Relaxed structures from a DFT study of gaseous ZnMeEt; name: ethyl(methyl)zinc

They can include metastable forms and fragments. An ion may have rearranged or come apart. Learned potentials proposed many of the starting structures.

The neutral form of ZnMeEt (3 C, 8 H and 1 Zn atoms, singlet), relaxed in ωB97X-D3(BJ):
12
pbc="F F F"
Zn -0.619 -0.315 0.481
C -1.993 -1.68 0.659
H -2.138 -2.222 -0.28
H -2.956 -1.241 0.939
H -1.728 -2.413 1.427
C 1.577 0.964 -1.004
C 0.761 1.055 0.296
H 2.337 1.75 -1.065
H 2.097 0.006 -1.09
H 0.941 1.063 -1.889
H 0.287 2.041 0.366
H 1.434 0.992 1.159

The cation of ZnMeEt (3 C, 8 H and 1 Zn atoms, charge +1, doublet), relaxed in ωB97X-D3(BJ):
12
pbc="F F F"
Zn 0.76 0.296 -0.309
C 2.672 0.525 0.037
H 3.202 0.162 -0.842
H 2.842 1.589 0.2
H 2.91 -0.062 0.923
C -1.904 -0.637 0.542
C -1.35 0.032 -0.662
H -2.985 -0.767 0.35
H -1.504 -1.639 0.707
H -1.828 -0.035 1.449
H -1.24 -0.553 -1.578
H -1.573 1.09 -0.817
